Relaxed structures: R-3m TlBiS2(10-14) on Fd-3m Si(100)

2 cells of TlBiS2(10-14) on 5 of Si(100), with [1-210] along [01-3]; the film is strained by +4.7% and −1.8% in the plane and −0.2% along its normal. The learned potential PET-MAD placed the film on the substrate, for up to three pairs of terminations. DFT then relaxed up to 6 Å on each side of the interface, with the rest of the substrate held and the rest of the film rigid, and the same atoms of each slab alone.

The interface (16 Bi, 10 H, 32 S, 85 Si and 16 Tl atoms), relaxed in r2SCAN+rVV10:
159
Lattice="3.8403 7.6806 0 -7.6806 3.8403 0 0 0 60.48" pbc="T T F"
H -1.918 1.659 6.956
H -5.758 5.5 6.956
H -1.918 5.5 6.956
H 1.923 5.5 6.956
H -1.918 9.34 6.956
H -5.766 3.691 8.105
H -1.926 3.691 8.105
H -5.766 7.531 8.105
H -1.926 7.531 8.105
H 1.915 7.531 8.105
Si -1.921 2.223 8.329
Si -5.761 6.063 8.329
Si -1.92 6.063 8.329
Si 1.92 6.063 8.329
Si -1.921 9.904 8.329
Si -0.001 1.895 9.62
Si -3.842 5.736 9.62
Si -0.001 5.736 9.62
Si -3.842 9.576 9.62
Si -0.001 9.576 9.62
Si -3.84 3.818 10.977
Si 0 3.818 10.977
Si -3.84 7.658 10.977
Si 0 7.658 10.977
Si -3.84 11.498 10.977
Si -5.761 3.842 12.333
Si -1.921 3.842 12.333
Si 1.92 3.842 12.333
Si -1.921 7.683 12.333
Si 1.92 7.683 12.333
Si -1.92 1.92 13.688
Si -5.76 5.76 13.688
Si -1.92 5.76 13.688
Si 1.92 5.76 13.688
Si -1.92 9.601 13.688
Si -3.84 1.92 15.045
Si 0 1.92 15.045
Si -3.84 5.76 15.045
Si 0 5.76 15.045
Si -3.84 9.601 15.045
Si 0 0 16.403
Si -3.84 3.84 16.403
Si 0 3.84 16.403
Si -3.84 7.681 16.403
Si 0 7.681 16.403
Si -5.76 3.84 17.761
Si -1.92 3.84 17.761
Si 1.92 3.84 17.761
Si -1.92 7.681 17.761
Si 1.92 7.681 17.761
Si -1.92 1.92 19.119
Si -5.76 5.76 19.119
Si -1.92 5.76 19.119
Si 1.92 5.76 19.119
Si -1.92 9.601 19.119
Si -3.84 1.92 20.476
Si 0 1.92 20.476
Si -3.84 5.76 20.476
Si 0 5.76 20.476
Si -3.84 9.601 20.476
Si 0 0 21.834
Si -3.84 3.84 21.834
Si 0 3.84 21.834
Si -3.84 7.681 21.834
Si 0 7.681 21.834
Si -5.76 3.84 23.192
Si -1.92 3.84 23.192
Si 1.92 3.84 23.192
Si -1.92 7.681 23.192
Si 1.92 7.681 23.192
Si -1.92 1.92 24.55
Si -5.76 5.76 24.55
Si -1.92 5.76 24.55
Si 1.92 5.76 24.55
Si -1.92 9.601 24.55
Si -0.006 5.701 25.911
Si -3.832 5.8 25.878
Si -0.012 9.543 25.896
Si -3.831 9.683 25.911
Si -0.006 1.919 25.953
Si -3.87 3.84 27.147
Si -3.795 7.754 27.205
Si -0.026 3.821 27.348
Si -0.029 7.593 27.263
Si -0.03 0.036 27.386
Si -2.052 3.833 28.616
Si -5.683 3.852 28.631
Si -5.677 7.716 28.563
Si -1.92 7.693 28.661
Si 1.814 7.685 28.709
Si -2.684 5.749 29.817
Si -5.102 5.823 29.814
Si -2.627 1.948 29.942
Si -1.342 9.606 29.919
Si 2.097 5.726 29.997
S 0.789 5.319 31.649
Bi -3.45 10.069 31.656
S -1.618 2.011 31.833
Tl -2.256 4.845 32.333
Bi -6.026 6.503 32.307
S -3.615 7.657 32.583
Tl -0.218 8.161 32.642
S -4.832 4.021 32.672
S -2.054 4.969 35.049
Tl 0.948 5.859 35.233
Tl -1.02 2.061 35.271
Bi -4.899 3.861 35.346
S -3.617 10.52 35.273
Bi -3.122 7.872 35.383
S -5.56 6.914 35.457
S -0.115 9.027 35.514
S -4.755 3.971 38.187
S -2.835 7.812 38.187
Bi -2.087 5.04 38.331
Tl -5.931 6.958 38.331
Bi -0.167 8.88 38.331
Tl -4.011 10.799 38.331
S -1.334 2.27 38.472
S 0.586 6.11 38.472
S -2.106 5.047 41.168
S -0.186 8.887 41.168
Bi -1.358 2.275 41.311
Tl -5.202 4.194 41.311
Bi 0.562 6.115 41.311
Tl -3.282 8.034 41.311
S 1.315 3.345 41.453
S 3.235 7.186 41.453
S -1.377 2.282 44.148
S 0.543 6.123 44.148
Bi 1.291 3.351 44.291
Tl -2.553 5.269 44.291
Bi 3.212 7.191 44.291
Tl -0.633 9.11 44.291
S -5.636 4.421 44.433
S -3.716 8.261 44.433
S 1.272 3.358 47.128
S 3.193 7.198 47.128
Tl -1.824 2.505 47.271
Bi -5.66 4.426 47.271
Tl 0.096 6.345 47.271
Bi -3.74 8.267 47.271
S -2.987 5.497 47.413
S -1.067 9.337 47.413
S -5.76 4.483 50.191
S -3.84 8.323 50.191
Tl 0.742 3.633 50.264
Tl 2.662 7.473 50.264
Bi -3.162 5.579 50.385
Bi -1.242 9.419 50.385
S -2.339 2.776 50.515
S -0.419 6.617 50.515
S -3.123 5.553 53.049
S -1.203 9.393 53.049
Bi -2.235 2.715 53.095
Bi -0.315 6.555 53.095
S 0.283 3.848 53.218
S 2.203 7.688 53.218
Tl -6.144 4.671 53.364
Tl -4.224 8.512 53.364

The strained slab of R-3m TlBiS2(10-14) alone (16 Bi, 32 S and 16 Tl atoms), relaxed in r2SCAN+rVV10:
64
Lattice="3.8403 7.6806 0 -7.6806 3.8403 0 0 0 34.56" pbc="T T F"
Tl -0.105 8.619 6.728
Tl -2.027 4.821 6.816
S -0.858 1.711 6.918
S 1.124 5.823 6.911
Bi -5.877 6.641 7.044
Bi -4.13 10.621 6.997
S -5.005 4.094 7.065
S -3.222 7.661 7.068
S -5.856 6.731 9.629
S -3.891 10.534 9.603
Bi -3.122 7.755 9.732
Bi -5.03 3.912 9.769
Tl -1.267 2.004 9.861
S -2.414 4.992 9.947
Tl 0.669 5.877 9.851
S -0.505 8.866 9.88
S -5.197 4.002 12.69
S -3.277 7.842 12.69
Tl 1.308 3.148 12.833
Bi -2.528 5.07 12.833
Tl 3.228 6.989 12.833
Bi -0.608 8.91 12.833
S -1.776 2.3 12.975
S 0.145 6.14 12.975
S -2.547 5.077 15.67
S -0.627 8.918 15.67
Bi -1.799 2.305 15.813
Tl -5.644 4.224 15.813
Bi 0.121 6.146 15.813
Tl -3.723 8.064 15.813
S 0.874 3.376 15.955
S 2.794 7.216 15.955
S -1.819 2.312 18.65
S 0.102 6.153 18.65
Bi 0.85 3.381 18.793
Tl -2.994 5.3 18.793
Bi 2.77 7.221 18.793
Tl -1.074 9.14 18.793
S -6.078 4.451 18.935
S -4.158 8.292 18.935
S 0.831 3.388 21.63
S 2.751 7.228 21.63
Tl -2.265 2.535 21.774
Bi -6.102 4.457 21.773
Tl -0.345 6.375 21.774
Bi -4.182 8.297 21.773
S -3.429 5.527 21.915
S -1.509 9.367 21.915
S -6.202 4.513 24.693
S -4.282 8.353 24.693
Tl 0.3 3.663 24.766
Tl 2.22 7.503 24.766
Bi -3.603 5.609 24.887
Bi -1.683 9.45 24.887
S -2.781 2.807 25.017
S -0.861 6.647 25.017
Bi -2.677 2.745 27.597
S -3.564 5.583 27.551
Bi -0.757 6.585 27.597
S -1.644 9.424 27.551
S -0.159 3.878 27.72
S 1.762 7.718 27.72
Tl -6.586 4.702 27.866
Tl -4.666 8.542 27.866
